Relaxed point defects in Cd2GeAs4 (Pnma)

Each is one defect in a periodic cell, named by the atoms that it adds and removes. Nearby atoms may have rearranged, and its site needn't be the most stable one. Unless it was free, the lattice is the bulk crystal's, which may come from another functional.

One interstitial H atom (As32Cd16Ge8H, charge +1), loosely relaxed in r2SCAN:
57
Lattice="7.2921 -7.4665 0 -7.2921 -7.4665 0 0 0 -12.738" pbc="T T T"
As -0.661 -9.388 -12.191
As -0.662 -1.911 -12.192
Ge -3.047 -9.373 -11.683
Ge 4.241 -9.356 -11.706
As -2.825 -5.605 -11.72
As 4.46 -5.62 -11.707
Cd 0.724 -7.312 -11.254
Cd 0.714 -11.443 -11.107
Cd -6.638 -7.296 -11.128
Cd 0.689 -3.973 -11.103
As -4.007 -7.399 -10.571
As 3.327 -11.288 -10.502
As 3.309 -7.419 -10.52
As 3.313 -3.834 -10.491
As -0.253 -11.335 -8.601
As 6.958 -7.466 -8.621
As 0.036 -7.434 -8.611
As -0.285 -3.904 -8.589
H -1.467 -7.39 -8.225
Cd -2.903 -11.363 -8.03
Cd 4.326 -7.334 -8.025
Cd -3.82 -7.014 -7.956
Cd -2.915 -3.952 -8.01
As 0.788 -13.166 -7.363
Ge 0.556 -1.941 -7.404
Ge 0.68 -9.454 -7.337
As 0.911 -5.58 -7.277
As -4.367 -9.39 -6.871
As 3.035 -9.393 -6.816
As 4.351 -5.61 -5.881
As -2.939 -5.649 -5.794
As -0.802 -9.383 -5.378
As -0.846 -1.924 -5.373
Ge -0.584 -13.13 -5.296
Ge -0.565 -5.684 -5.303
Cd 2.986 -11.08 -4.668
Cd -4.295 -7.737 -4.652
Cd 3.009 -7.652 -4.68
Cd 2.957 -3.61 -4.671
As 0.331 -11.172 -4.153
As 0.3 -3.703 -4.15
As -6.969 -7.624 -4.144
As 0.347 -7.623 -4.128
As -3.283 -11.132 -2.202
As -3.279 -7.56 -2.181
As 4.026 -7.555 -2.197
As -3.291 -3.673 -2.201
Cd -0.654 -11.021 -1.661
Cd -0.669 -3.524 -1.656
Cd -0.648 -7.696 -1.634
Cd 6.655 -7.699 -1.639
As -4.429 -9.35 -0.981
As 2.86 -9.341 -1.001
Ge -4.21 -5.612 -1.017
Ge 3.099 -5.612 -1.02
As 0.687 -13.078 -0.552
As 0.7 -5.589 -0.586

One interstitial H atom (As32Cd16Ge8H, charge -1), loosely relaxed in r2SCAN:
57
Lattice="7.2921 -7.4665 0 -7.2921 -7.4665 0 0 0 -12.738" pbc="T T T"
As -0.689 -9.297 -12.203
As -0.698 -1.886 -12.185
As 4.588 -5.55 -11.758
Ge 4.193 -9.403 -11.702
Ge -3.071 -9.349 -11.718
As -2.848 -5.676 -11.73
Cd 0.589 -11.405 -11.102
Cd -6.649 -7.267 -11.109
Cd 0.539 -7.154 -11.119
Cd 0.733 -3.917 -11.094
As 3.25 -11.351 -10.558
As 3.371 -3.852 -10.571
As -4.013 -7.431 -10.532
As 3.027 -7.765 -10.327
H 2.345 -9.028 -9.722
As -0.297 -11.268 -8.572
As -0.307 -7.385 -8.567
As 6.948 -7.362 -8.612
As -0.335 -3.821 -8.618
Cd -2.97 -11.348 -8.064
Cd -3.009 -3.881 -8.074
Cd -2.966 -7.296 -8.05
Cd 4.303 -7.3 -8.029
Ge 0.632 -9.33 -7.389
As 0.804 -5.584 -7.35
Ge 0.546 -1.86 -7.439
As 0.806 -13.072 -7.348
As -4.374 -9.324 -6.926
As 2.983 -9.349 -6.767
As -2.989 -5.598 -5.894
As 4.309 -5.587 -5.885
As -0.832 -9.34 -5.387
As -0.848 -1.864 -5.397
Ge -0.617 -13.064 -5.326
Ge -0.624 -5.593 -5.337
Cd 2.914 -11.062 -4.668
Cd -4.319 -7.661 -4.729
Cd 2.944 -7.6 -4.668
Cd 2.967 -3.498 -4.746
As -6.991 -7.555 -4.163
As 0.284 -7.541 -4.153
As 0.297 -3.642 -4.171
As 0.262 -11.127 -4.111
As -3.336 -11.121 -2.275
As -3.295 -7.543 -2.238
As 4.006 -7.542 -2.212
As -3.284 -3.682 -2.221
Cd -0.65 -3.531 -1.651
Cd -0.754 -11.034 -1.584
Cd 6.626 -7.684 -1.649
Cd -0.658 -7.637 -1.637
As -4.44 -9.33 -1.03
As 2.858 -9.349 -1.027
Ge -4.222 -5.617 -1.031
Ge 3.165 -5.597 -0.962
As 0.669 -13.079 -0.551
As 0.733 -5.571 -0.564

One interstitial H atom (As32Cd16Ge8H, atomic moments summing to 0.5 μB), loosely relaxed in r2SCAN:
57
Lattice="7.2921 -7.4665 0 -7.2921 -7.4665 0 0 0 -12.738" pbc="T T T"
As -0.649 -9.386 -12.179
As -0.653 -1.909 -12.174
Ge -3.031 -9.377 -11.668
Ge 4.253 -9.358 -11.688
As -2.831 -5.608 -11.732
As 4.454 -5.624 -11.72
Cd 0.725 -7.296 -11.239
Cd 0.718 -11.452 -11.101
Cd -6.625 -7.285 -11.114
Cd 0.692 -3.98 -11.093
As -3.993 -7.398 -10.561
As 3.329 -11.299 -10.501
As 3.311 -7.416 -10.517
As 3.316 -3.845 -10.495
As -0.28 -11.32 -8.616
As 6.943 -7.481 -8.623
As 0.009 -7.443 -8.613
As -0.291 -3.895 -8.588
H -1.484 -7.358 -8.231
Cd -2.914 -11.363 -8.021
Cd 4.322 -7.333 -8.016
Cd -2.909 -3.939 -8.002
Cd -3.85 -6.985 -7.946
As 0.794 -13.164 -7.393
Ge 0.54 -1.941 -7.395
Ge 0.64 -9.456 -7.336
As 0.932 -5.588 -7.299
As -4.375 -9.386 -6.886
As 3.007 -9.393 -6.841
As 4.35 -5.614 -5.87
As -2.925 -5.647 -5.794
As -0.824 -9.384 -5.357
As -0.855 -1.932 -5.355
Ge -0.564 -13.135 -5.308
Ge -0.532 -5.681 -5.3
Cd 2.977 -11.086 -4.685
Cd -4.31 -7.718 -4.667
Cd 3 -7.659 -4.692
Cd 2.957 -3.603 -4.683
As 0.336 -11.169 -4.149
As -6.964 -7.631 -4.135
As 0.362 -7.634 -4.116
As 0.322 -3.694 -4.13
As -3.274 -11.135 -2.206
As -3.276 -7.568 -2.187
As 4.031 -7.562 -2.203
As -3.288 -3.673 -2.207
Cd -0.643 -11.004 -1.663
Cd -0.665 -3.508 -1.653
Cd -0.647 -7.711 -1.638
Cd 6.66 -7.718 -1.64
As -4.409 -9.357 -0.973
As 2.879 -9.344 -0.992
Ge -4.214 -5.615 -1.031
Ge 3.095 -5.617 -1.034
As 0.683 -13.084 -0.564
As 0.695 -5.593 -0.593

One interstitial F atom (As32Cd16FGe8, charge +1), loosely relaxed in r2SCAN:
57
Lattice="7.2921 -7.4665 0 -7.2921 -7.4665 0 0 0 -12.738" pbc="T T T"
As -0.688 -13.074 -12.603
As -0.636 -9.24 -12.201
As -0.636 -1.959 -12.197
Ge 4.257 -9.363 -11.75
Ge -3.033 -9.3 -11.751
As 4.272 -5.594 -11.844
As -2.766 -5.592 -11.672
Cd 0.605 -11.297 -11
Cd -6.679 -7.375 -10.995
Cd 0.721 -7.244 -11.035
Cd 0.723 -3.964 -11.041
As 3.255 -11.281 -10.583
As -4.03 -7.377 -10.587
As 3.375 -7.424 -10.514
As 3.375 -3.768 -10.509
As -0.323 -7.393 -8.567
As -0.32 -3.808 -8.571
As -0.301 -11.287 -8.511
As 6.988 -7.383 -8.512
Cd -3.001 -7.275 -8.088
Cd -2.996 -3.916 -8.088
Cd -2.935 -11.383 -7.973
Cd 4.353 -7.279 -7.974
Ge 0.566 -9.332 -7.355
Ge 0.566 -1.869 -7.356
As 0.834 -13.069 -7.283
As 0.786 -5.6 -7.325
As -4.344 -9.32 -6.915
As 2.948 -9.344 -6.913
As -3.018 -5.599 -5.892
As 4.346 -5.598 -5.812
Ge -0.579 -13.068 -5.253
As -0.835 -9.354 -5.318
Ge -0.654 -5.599 -5.335
As -0.832 -1.853 -5.319
Cd 2.932 -7.655 -4.781
Cd 2.932 -3.543 -4.78
Cd 2.937 -11.02 -4.736
Cd -4.351 -7.646 -4.735
As 0.309 -7.531 -4.181
As 0.312 -3.673 -4.176
As 0.312 -11.123 -4.051
As -6.978 -7.547 -4.053
As -3.377 -11.077 -2.286
As -3.162 -7.635 -2.321
As 3.922 -7.58 -2.29
As -3.166 -3.556 -2.322
Cd -0.548 -7.715 -1.683
Cd -0.552 -3.497 -1.678
Cd -0.779 -11.021 -1.605
Cd 6.515 -7.668 -1.607
Ge -3.772 -5.596 -1.172
Ge 2.978 -5.598 -1.212
F 1.706 -13.066 -1.064
As 2.847 -9.378 -1.024
As -4.447 -9.273 -1.021
As 0.671 -5.603 -0.549

One interstitial F atom (As64Cd32FGe16, charge -1), relaxed in r2SCAN:
113
Lattice="0 7.4665 -12.738 0 7.4665 12.738 14.5842 7.4665 0" pbc="T T T"
As 4.421 9.319 -11.746
Ge 11.535 13.069 -11.692
Cd 0.679 7.648 -11.077
Cd 7.969 11.059 -11.061
As 6.991 11.056 -8.574
As 14.263 15.017 -8.589
Cd 4.341 11.08 -8.094
Cd 4.334 7.647 -8.027
Cd 11.621 11.045 -8.02
Cd 11.624 15.091 -8.023
Ge 0.614 5.603 -7.402
As 0.796 9.341 -7.356
Ge 7.863 13.068 -7.441
As 8.138 9.302 -7.332
As 10.232 13.071 -6.861
As 2.979 5.607 -6.835
As 4.327 9.341 -5.898
As 11.614 16.792 -5.875
As 6.479 13.067 -5.386
As 13.793 13.066 -5.366
Ge 6.688 9.33 -5.325
Ge 13.981 16.798 -5.314
Cd 2.992 7.31 -4.682
Cd 2.958 11.371 -4.725
Cd 10.236 11.375 -4.709
Cd 10.235 14.761 -4.709
As 0.337 3.816 -4.134
As 0.338 7.384 -4.135
As 7.602 7.384 -4.124
As 0.316 11.288 -4.138
As 7.602 11.287 -4.141
As 7.601 14.848 -4.14
As 3.935 3.853 -2.178
As 3.939 7.361 -2.179
As 11.256 7.388 -2.227
As 3.966 11.286 -2.243
As 11.264 11.29 -2.23
As 3.967 14.861 -2.243
As 11.265 14.853 -2.231
As 11.257 18.755 -2.227
Cd 6.575 7.3 -1.656
Cd 6.603 11.375 -1.656
Cd 13.912 11.389 -1.658
Cd 6.606 14.768 -1.653
Cd 13.915 14.753 -1.658
Cd 13.89 18.855 -1.66
Ge 3.033 9.344 -1.051
Ge 10.331 9.34 -1.043
As 2.845 13.074 -1.01
As 10.126 13.072 -1.004
Ge 10.332 16.8 -1.042
As 2.876 5.609 -0.846
As 0.659 1.856 -0.506
As 7.965 9.334 -0.487
As 0.662 9.357 -0.504
As 7.965 16.814 -0.486
As 6.65 5.601 0.454
As 6.606 13.066 0.494
As 13.885 13.068 0.499
As 13.902 20.532 0.499
As 11.733 9.339 0.999
As 4.42 9.357 0.993
Ge 4.237 13.069 1.036
Ge 11.518 13.069 1.045
As 11.735 16.797 0.999
Ge 4.358 5.603 1.306
Cd 0.642 3.544 1.644
Cd 0.644 7.659 1.644
Cd 7.965 7.614 1.675
Cd 0.678 11.022 1.663
Cd 7.961 11.013 1.659
Cd 7.96 15.124 1.657
As 3.247 3.589 2.22
As 3.251 7.617 2.221
As 10.613 7.551 2.232
As 3.311 11.14 2.236
As 10.599 11.117 2.234
As 3.315 14.999 2.232
As 10.6 15.02 2.234
As 10.615 18.584 2.233
F 5.294 5.598 3.173
As 6.978 11.114 4.149
As 14.245 11.118 4.145
As 6.98 15.023 4.15
As 14.245 15.021 4.144
As 14.261 18.59 4.15
As 6.987 7.615 4.164
Cd 4.338 7.6 4.648
Cd 4.332 11.027 4.714
Cd 11.613 11.031 4.719
Cd 11.616 15.108 4.718
Ge 0.586 5.603 5.332
Ge 7.888 13.067 5.327
As 0.795 9.333 5.381
As 8.136 9.369 5.406
As 2.948 5.606 5.888
As 10.252 13.072 5.891
As 4.327 9.33 6.845
As 11.614 16.806 6.865
Ge 6.689 9.341 7.414
As 6.487 13.065 7.371
As 13.768 13.069 7.369
Ge 13.98 16.805 7.424
Cd 2.955 7.301 8.015
Cd 10.238 11.363 8.03
Cd 10.234 14.774 8.031
Cd 2.993 11.366 8.055
As 0.316 7.381 8.603
As 7.604 11.284 8.617
Cd 6.57 11.376 11.081
Cd 13.89 14.75 11.08
Ge 3.03 9.333 11.688
As 10.128 13.071 11.744

One interstitial O atom (As32Cd16Ge8O, charge -2), loosely relaxed in r2SCAN:
57
Lattice="7.2921 -7.4665 0 -7.2921 -7.4665 0 0 0 -12.738" pbc="T T T"
As -0.696 -9.359 -12.182
As -0.694 -1.844 -12.189
Ge -3.1 -9.349 -11.711
Ge 4.195 -9.323 -11.715
As 4.391 -5.605 -11.725
As -2.5 -5.601 -11.605
Cd 0.695 -11.455 -11.112
Cd -6.597 -7.216 -11.111
Cd 0.528 -7.201 -11.133
Cd 0.524 -4.003 -11.129
As 3.364 -11.302 -10.547
As -3.929 -7.366 -10.546
As 3.21 -7.39 -10.537
O -1.075 -5.604 -10.482
As 3.21 -3.82 -10.537
As -0.267 -11.276 -8.585
As 7.024 -7.391 -8.584
As -0.236 -7.439 -8.537
As -0.234 -3.76 -8.534
Cd -2.946 -11.356 -8.072
Cd -2.872 -7.333 -8.074
Cd 4.343 -7.318 -8.072
Cd -2.871 -3.869 -8.077
Ge 0.647 -9.35 -7.357
Ge 0.65 -1.849 -7.356
As 0.817 -13.067 -7.326
As 0.827 -5.6 -7.31
As 3.01 -9.357 -6.842
As -4.277 -9.318 -6.841
As -2.956 -5.599 -5.913
As 4.34 -5.603 -5.888
As -0.788 -9.377 -5.374
As -0.788 -1.826 -5.375
Ge -0.589 -13.068 -5.289
Ge -0.607 -5.601 -5.317
Cd 3.022 -11.038 -4.695
Cd -4.268 -7.631 -4.695
Cd 2.936 -7.628 -4.726
Cd 2.938 -3.579 -4.724
As 0.347 -11.135 -4.11
As 0.286 -7.563 -4.133
As -6.945 -7.535 -4.111
As 0.287 -3.64 -4.133
As -3.315 -11.111 -2.245
As 3.973 -7.557 -2.244
As -3.373 -7.51 -2.204
As -3.372 -3.702 -2.207
Cd -0.714 -10.973 -1.651
Cd 6.576 -7.694 -1.653
Cd -0.759 -7.661 -1.637
Cd -0.759 -3.541 -1.641
Ge 3.066 -5.598 -1.084
As -4.473 -9.335 -1.03
As 2.823 -9.342 -1.033
Ge -4.305 -5.604 -0.857
As 0.698 -5.599 -0.685
As 0.512 -13.068 -0.594

One interstitial O atom (As32Cd16Ge8O), loosely relaxed in r2SCAN:
57
Lattice="7.2921 -7.4665 0 -7.2921 -7.4665 0 0 0 -12.738" pbc="T T T"
As -0.644 -9.292 -12.214
As -0.708 -1.85 -12.201
Ge -3.041 -9.321 -11.734
Ge 4.187 -9.318 -11.706
As -2.871 -5.59 -11.733
As 4.424 -5.611 -11.727
Cd 0.59 -7.063 -11.267
Cd 0.708 -3.886 -11.16
Cd 0.67 -11.349 -11.069
Cd -6.64 -7.265 -11.099
As 3.294 -11.264 -10.508
As -4.013 -7.397 -10.547
As 3.205 -7.378 -10.543
As 3.327 -3.789 -10.53
O 0.368 -8.627 -8.781
As -0.462 -7.03 -8.833
As -0.253 -11.535 -8.561
As 6.924 -7.517 -8.62
As -0.274 -3.835 -8.634
Cd 4.249 -7.336 -8.067
Cd -2.924 -11.421 -8.041
Cd -3.056 -7.293 -8.03
Cd -2.908 -3.941 -8.041
As 0.862 -5.591 -7.394
Ge 0.59 -1.926 -7.418
As 0.814 -13.306 -7.345
Ge 0.732 -9.696 -7.346
As -4.327 -9.386 -6.892
As 3.058 -9.427 -6.793
As 4.319 -5.658 -5.88
As -2.946 -5.631 -5.864
As -0.825 -9.356 -5.462
Ge -0.569 -5.625 -5.366
As -0.812 -1.903 -5.386
Ge -0.606 -13.157 -5.325
Cd 2.96 -11.114 -4.662
Cd -4.302 -7.689 -4.716
Cd 2.964 -7.674 -4.689
Cd 2.96 -3.609 -4.719
As 0.283 -11.167 -4.196
As 0.308 -7.593 -4.199
As 0.308 -3.686 -4.155
As -6.961 -7.61 -4.126
As -3.264 -11.102 -2.252
As -3.301 -7.516 -2.219
As 4.006 -7.538 -2.224
As -3.323 -3.657 -2.204
Cd -0.642 -10.956 -1.668
Cd -0.657 -7.637 -1.689
Cd -0.7 -3.437 -1.687
Cd 6.637 -7.653 -1.646
Ge 3.101 -5.573 -1.072
As -4.426 -9.328 -1.029
As 2.832 -9.316 -1.02
Ge -4.253 -5.591 -1.018
As 0.702 -5.506 -0.7
As 0.65 -13.038 -0.532

One interstitial S atom (As32Cd16Ge8S, charge -2), loosely relaxed in r2SCAN:
57
Lattice="7.2921 -7.4665 0 -7.2921 -7.4665 0 0 0 -12.738" pbc="T T T"
As -0.622 -1.876 -12.416
As -0.713 -9.34 -12.147
As -2.909 -5.641 -11.767
As 4.386 -5.561 -11.765
Ge -3.105 -9.338 -11.716
Ge 4.357 -9.34 -11.537
Cd 0.583 -11.472 -11.101
Cd -6.687 -7.334 -11.071
Cd 0.604 -7.218 -11.097
Cd 0.598 -3.882 -11.063
As 3.192 -11.355 -10.602
As 3.211 -7.32 -10.593
As -4.026 -7.419 -10.525
As 3.263 -3.788 -10.523
S -1.796 -1.895 -9.423
As -0.274 -11.32 -8.551
As -0.278 -7.4 -8.555
As 7.043 -7.288 -8.521
As -0.254 -3.967 -8.519
Cd 4.274 -7.329 -8.103
Cd -3.038 -3.922 -8.113
Cd -2.935 -11.43 -8.046
Cd -2.94 -7.281 -8.044
Ge 0.605 -1.894 -7.469
Ge 0.545 -9.357 -7.368
As 0.989 -12.954 -7.27
As 0.982 -5.767 -7.268
As -4.306 -9.358 -6.912
As 2.902 -9.355 -6.835
As -2.927 -5.596 -5.868
As 4.365 -5.647 -5.869
As -0.786 -1.893 -5.428
Ge -0.542 -13.076 -5.349
As -0.872 -9.363 -5.333
Ge -0.542 -5.643 -5.344
Cd 2.91 -11.055 -4.717
Cd -4.259 -7.668 -4.741
Cd 2.909 -7.652 -4.717
Cd 3.037 -3.573 -4.737
As -6.936 -7.576 -4.201
As 0.358 -3.676 -4.199
As 0.273 -11.133 -4.092
As 0.272 -7.591 -4.094
As -3.291 -11.123 -2.226
As -3.288 -7.552 -2.231
As 3.927 -7.546 -2.22
As -3.366 -3.659 -2.22
Cd 6.574 -7.663 -1.778
Cd -0.719 -3.557 -1.777
Cd -0.649 -10.991 -1.594
Cd -0.646 -7.692 -1.596
Ge -4.276 -5.625 -1.066
Ge 3.014 -5.584 -1.061
As -4.459 -9.335 -1.042
As 2.854 -9.334 -0.941
As 0.625 -13.129 -0.563
As 0.624 -5.558 -0.556

One interstitial S atom (As32Cd16Ge8S), relaxed in r2SCAN:
57
Lattice="7.2921 -7.4665 0 -7.2921 -7.4665 0 0 0 -12.738" pbc="T T T"
As -0.552 -9.36 -12.226
As -0.633 -1.854 -12.235
Ge -2.949 -9.363 -11.767
Ge 4.291 -8.983 -11.841
As 4.513 -5.326 -11.779
As -2.797 -5.645 -11.658
Cd 0.42 -11.612 -11.073
Cd -6.485 -7.35 -11.111
Cd 0.75 -7.265 -11.095
Cd 0.673 -3.946 -11.095
As 3.395 -7.088 -10.601
As -3.868 -7.524 -10.516
As 3.312 -3.683 -10.509
S 3.242 -9.923 -10.115
As -4.345 -4.721 -10.055
As -0.223 -7.385 -8.59
As 7.016 -7.38 -8.631
As -0.297 -3.829 -8.594
As -0.304 -11.262 -8.525
Cd 4.363 -7.305 -8.087
Cd -2.942 -11.335 -8.01
Cd -2.872 -7.284 -7.979
Cd -2.872 -4.026 -7.857
Ge 0.68 -9.325 -7.384
Ge 0.595 -1.86 -7.431
As 0.826 -13.084 -7.334
As 0.869 -5.587 -7.348
As -4.33 -9.303 -6.892
As 3.053 -9.345 -6.819
As 4.318 -5.614 -5.897
As -2.897 -5.673 -5.711
As -0.772 -9.319 -5.392
As -0.816 -1.888 -5.407
Ge -0.611 -13.08 -5.341
Ge -0.524 -5.618 -5.29
Cd 3.001 -3.542 -4.752
Cd 3.003 -11.042 -4.664
Cd -4.328 -7.712 -4.666
Cd 3.006 -7.654 -4.696
As 0.338 -11.137 -4.188
As -6.988 -7.565 -4.175
As 0.356 -3.638 -4.16
As 0.375 -7.565 -4.122
As -3.242 -11.072 -2.301
As -3.262 -7.503 -2.207
As 4.029 -7.477 -2.227
As -3.279 -3.637 -2.174
Cd -0.601 -11.001 -1.695
Cd 6.666 -7.695 -1.689
Cd -0.64 -3.521 -1.679
Cd -0.636 -7.633 -1.643
Ge 3.107 -5.507 -1.068
As -4.37 -9.322 -1.023
As 2.852 -9.275 -1.044
Ge -4.188 -5.585 -0.975
As 0.701 -13.106 -0.582
As 0.708 -5.559 -0.55

One interstitial S atom (As32Cd16Ge8S, charge -1, atomic moments summing to 0.6 μB), relaxed in r2SCAN:
57
Lattice="7.2921 -7.4665 0 -7.2921 -7.4665 0 0 0 -12.738" pbc="T T T"
As -0.629 -1.88 -12.373
As -0.719 -9.345 -12.168
As -2.888 -5.648 -11.754
As 4.403 -5.575 -11.756
Ge -3.111 -9.345 -11.742
Ge 4.34 -9.346 -11.533
Cd 0.604 -11.457 -11.123
Cd -6.651 -7.331 -11.107
Cd 0.609 -7.235 -11.12
Cd 0.64 -3.896 -11.107
As 3.212 -11.362 -10.58
As 3.216 -7.328 -10.579
As -4.014 -7.433 -10.529
As 3.278 -3.79 -10.529
S -1.838 -1.884 -9.309
As -0.287 -11.299 -8.584
As -0.287 -7.406 -8.583
As 7.11 -7.318 -8.554
As -0.185 -3.926 -8.555
Cd 4.272 -7.317 -8.086
Cd -3.023 -3.919 -8.089
Cd -2.932 -11.404 -8.05
Cd -2.932 -7.3 -8.048
Ge 0.514 -9.353 -7.36
Ge 0.647 -1.89 -7.441
As 0.953 -12.944 -7.301
As 0.951 -5.761 -7.299
As -4.288 -9.352 -6.849
As 2.858 -9.352 -6.791
As 4.364 -5.675 -5.916
As -2.929 -5.558 -5.915
Ge -0.554 -13.071 -5.355
Ge -0.555 -5.63 -5.352
As -0.795 -1.886 -5.439
As -0.901 -9.352 -5.328
Cd 2.903 -11.041 -4.671
Cd 2.902 -7.659 -4.674
Cd -4.295 -7.624 -4.731
Cd 2.997 -3.609 -4.729
As -6.959 -7.569 -4.198
As 0.334 -3.667 -4.196
As 0.256 -11.124 -4.104
As 0.256 -7.58 -4.105
As -3.286 -11.145 -2.244
As 3.933 -7.559 -2.205
As -3.287 -7.544 -2.244
As -3.36 -3.667 -2.202
Cd 6.576 -7.673 -1.757
Cd -0.717 -3.557 -1.755
Cd -0.648 -10.992 -1.606
Cd -0.649 -7.7 -1.607
As -4.461 -9.344 -1.077
Ge 3.03 -5.593 -1.054
Ge -4.264 -5.633 -1.05
As 2.848 -9.345 -0.932
As 0.634 -13.127 -0.566
As 0.637 -5.569 -0.566

One interstitial C atom (As32CCd16Ge8, charge +2), loosely relaxed in r2SCAN:
57
Lattice="7.2921 -7.4665 0 -7.2921 -7.4665 0 0 0 -12.738" pbc="T T T"
As -0.716 -9.327 -12.203
As -0.357 -1.871 -12.118
As -2.853 -5.636 -11.761
As 4.46 -5.573 -11.762
Ge -3.099 -9.317 -11.673
Ge 4.637 -9.221 -11.542
Cd 0.359 -11.51 -11.103
As 3.107 -11.154 -11.126
Cd 0.719 -7.37 -11.067
Cd 0.713 -4.09 -11.051
Cd -6.535 -7.192 -11.017
As 3.384 -7.392 -10.564
As 3.316 -3.822 -10.502
As -3.959 -7.361 -10.445
As -0.302 -11.329 -8.552
As -0.315 -7.388 -8.586
As 7.019 -7.395 -8.568
As -0.285 -3.848 -8.586
Cd 4.378 -7.242 -8.068
Cd -2.952 -11.392 -8.033
Cd -2.946 -7.283 -7.955
Cd -2.745 -3.788 -7.65
Ge 0.568 -9.348 -7.431
Ge 0.618 -1.885 -7.409
As 0.847 -13.093 -7.316
As 0.821 -5.627 -7.322
As 2.945 -9.271 -6.963
As -4.314 -9.35 -6.875
As 4.315 -5.6 -5.884
As -2.946 -5.67 -5.707
As -0.818 -9.346 -5.382
As -0.845 -1.918 -5.418
Ge -0.623 -13.095 -5.335
Ge -0.561 -5.637 -5.264
Cd 2.79 -11.101 -4.924
Cd -4.458 -7.724 -4.702
Cd 2.98 -7.632 -4.75
Cd 2.997 -3.562 -4.703
As 0.34 -3.65 -4.171
As 0.263 -11.152 -4.128
As -7.083 -7.588 -4.137
As 0.339 -7.591 -4.127
As -3.354 -7.623 -2.272
As -3.311 -11.166 -2.214
As 3.913 -7.582 -2.231
As -3.176 -3.658 -1.766
Cd -0.743 -7.673 -1.67
Cd -0.7 -11.044 -1.612
Cd 6.531 -7.739 -1.634
Cd -0.325 -3.437 -1.632
As 2.394 -9.37 -1.469
As -4.451 -9.385 -0.998
Ge -4.274 -5.747 -1.036
Ge 3.042 -5.637 -1.037
As 0.625 -13.153 -0.576
As 0.658 -5.672 -0.522
C 3.53 -10.181 -0.11

One interstitial C atom (As32CCd16Ge8, charge +4), loosely relaxed in r2SCAN:
57
Lattice="7.2921 -7.4665 0 -7.2921 -7.4665 0 0 0 -12.738" pbc="T T T"
As -0.707 -9.251 -12.312
As -0.704 -1.95 -12.313
Ge -3.065 -9.352 -11.735
Ge 4.23 -9.312 -11.736
As 4.467 -5.599 -11.651
As -2.901 -5.6 -11.546
Cd 0.381 -11.41 -11.229
Cd -6.918 -7.255 -11.227
Cd 0.698 -7.269 -11.122
Cd 0.699 -3.934 -11.121
As 3.31 -7.418 -10.487
As 3.311 -3.781 -10.485
As 3.048 -11.443 -10.263
As -4.249 -7.22 -10.263
C -4.908 -5.599 -9.328
As -0.254 -11.218 -8.674
As 7.037 -7.453 -8.667
As -0.236 -7.397 -8.636
As -0.235 -3.807 -8.635
Cd -2.871 -11.256 -8.076
Cd 4.418 -7.411 -8.075
Cd -2.786 -7.474 -7.93
Cd -2.785 -3.724 -7.927
As 1.08 -13.067 -7.767
Ge 0.631 -9.322 -7.395
As 0.845 -5.602 -7.383
Ge 0.633 -1.884 -7.393
As -4.319 -9.359 -6.694
As 2.97 -9.313 -6.693
As 4.307 -5.6 -6.068
As -2.939 -5.6 -5.986
As -0.861 -9.322 -5.438
Ge -0.595 -5.601 -5.383
As -0.859 -1.874 -5.437
Ge -0.687 -13.062 -5.24
Cd 2.936 -11.125 -4.647
Cd -4.354 -7.545 -4.647
Cd 2.917 -7.54 -4.632
Cd 2.914 -3.663 -4.631
As 0.272 -11.117 -4.217
As -7.019 -7.542 -4.219
As 0.263 -7.545 -4.185
As 0.259 -3.655 -4.185
As -3.32 -11.138 -2.195
As -3.339 -7.498 -2.19
As 3.972 -7.529 -2.193
As -3.339 -3.699 -2.191
Cd -0.684 -10.975 -1.716
Cd 6.609 -7.691 -1.717
Cd -0.695 -7.612 -1.721
Cd -0.695 -3.59 -1.721
As 2.793 -9.35 -1.03
As -4.497 -9.316 -1.03
Ge 3.086 -5.6 -0.964
Ge -4.217 -5.598 -0.929
As 0.656 -13.067 -0.593
As 0.684 -5.601 -0.524

One interstitial C atom (As32CCd16Ge8), loosely relaxed in r2SCAN:
57
Lattice="7.2921 -7.4665 0 -7.2921 -7.4665 0 0 0 -12.738" pbc="T T T"
As -0.655 -9.525 -12.243
As -0.653 -1.682 -12.246
C -0.628 -5.6 -11.86
As -2.567 -5.601 -11.804
Ge -3.045 -9.397 -11.724
Ge 4.248 -9.273 -11.728
As 4.187 -5.603 -11.737
Cd 0.936 -11.41 -11.076
Cd -6.358 -7.259 -11.078
Cd 0.386 -7.406 -10.931
Cd 0.385 -3.799 -10.928
As -3.716 -7.385 -10.494
As 3.112 -7.444 -10.529
As -3.714 -3.816 -10.494
As 3.112 -3.763 -10.53
As -0.278 -11.284 -8.663
As 7.016 -7.385 -8.662
As -0.291 -7.407 -8.4
As -0.293 -3.794 -8.398
Cd -2.977 -11.365 -8.118
Cd 4.317 -7.303 -8.118
Cd -2.919 -7.291 -7.906
Cd -2.921 -3.91 -7.904
As 0.825 -13.067 -7.402
Ge 0.607 -9.391 -7.361
Ge 0.611 -1.811 -7.361
As 0.867 -5.6 -7.228
As -4.312 -9.329 -6.858
As 2.977 -9.339 -6.861
As 4.332 -5.6 -5.931
As -2.968 -5.602 -5.766
Ge -0.598 -13.068 -5.383
As -0.837 -9.389 -5.386
As -0.834 -1.808 -5.387
Ge -0.593 -5.6 -5.247
Cd 2.917 -11.013 -4.684
Cd -4.376 -7.655 -4.681
Cd 3.008 -7.637 -4.711
Cd 3.009 -3.566 -4.709
As 0.344 -7.62 -4.192
As 0.343 -3.579 -4.195
As 0.265 -11.167 -4.124
As -7.027 -7.498 -4.117
As -3.214 -7.632 -2.269
As -3.214 -3.575 -2.273
As -3.447 -11.212 -2.155
As 3.842 -7.457 -2.155
Cd -0.581 -8.012 -1.734
Cd -0.581 -3.191 -1.737
Cd -0.766 -11.219 -1.642
Cd 6.521 -7.447 -1.637
Ge -4.008 -5.602 -1.146
As 2.831 -9.366 -1.002
As -4.46 -9.306 -0.999
As 0.128 -5.601 -0.926
Ge 2.723 -5.601 -0.942
As 0.931 -13.066 -0.511
